Computed properties of SrCaIrGaO6 (Cm)

SrCaIrGaO6 was modelled from Sr2IrGaO6 (C2/m; itself a constructed crystal) by replacing 50% of the Sr by Ca in an ordered pattern.

VASP relaxed the cell in r2SCAN, with PBE PAW potentials (O, Ca_sv, Ga_d, Sr_sv, Ir), a 520 eV cutoff, Gaussian smearing of 0.1 eV. A copy was also relaxed with PBEsol (VASP).

Computing times, on virtual CPUs of a shared Intel Xeon server
Method | k-points | One run
r2SCAN (VASP) | 7×7×7 | 4.6 min on 16 CPUs
PBEsol (VASP) | 7×7×7 | 3.1 min on 6 CPUs
rMS-RPBEl (VASP) | 7×7×7 | 6.8 min on 6 CPUs
One run is the wall time to compute the 10-atom cell from scratch, at fixed geometry with those k-points, plus any analysis of its bands, orbitals and charges, which differs between methods.

r2SCAN tends to overstate a metal's moments. r2SCAN often misses the gap of magnetic compounds like this one. The density of states is a broadened average over interpolated bands, and can be 20% or more from the value at the Fermi level itself. Bulk SrCaIrGaO6 was computed with parallel spins. At its relaxed geometry under PBEsol, one antiparallel start ends within 15 meV per magnetic atom, so the true order is left open. That test may not hold for r2SCAN, which finds much larger moments. The k-mesh alone can make changes of about 3% in the density of states, so its trend here is hardly resolved.

Property | Method and value
Formation energy (eV/atom) | r2SCAN gives −2.148, PBEsol gives −2.012
Spin moment per atom (μB) | r2SCAN gives 0.20, PBEsol gives 0.17
Volume per atom (Å³) | r2SCAN gives 11.72, PBEsol gives 11.59
Density of states within 0.4 eV of E_F (states/eV per atom) | r2SCAN gives 0.32, PBEsol gives 0.48

It has no band gap in r2SCAN, and the states at the Fermi level are mainly Ir d and O p. The hybrid HSE06 in the program VASP has no result, as it failed a test of convergence.

At 0 K, the machine-learned potential MACE-MPA-0 finds it unstable against strain. Its r2SCAN energy of mixing from Sr2IrGaO6 and Ca2IrGaO6 in the C2/m structure is +8 meV/atom.

The crystal is monoclinic, Cm (No. 8), with a = 9.488 Å, b = 5.476 Å, c = 5.549 Å, β = 125.6°. Its sites are O 2a (0.249, 0, 0.162), 2a (0.751, 0, 0.815), 4b (0.042, 0.241, 0.300), 4b (0.458, 0.242, 0.716); Ga 2a (0.001, 0, 0.999); Ca 2a (0.250, 0, 0.738); Sr 2a (0.750, 0, 0.253); Ir 2a (0.500, 0, 0.500).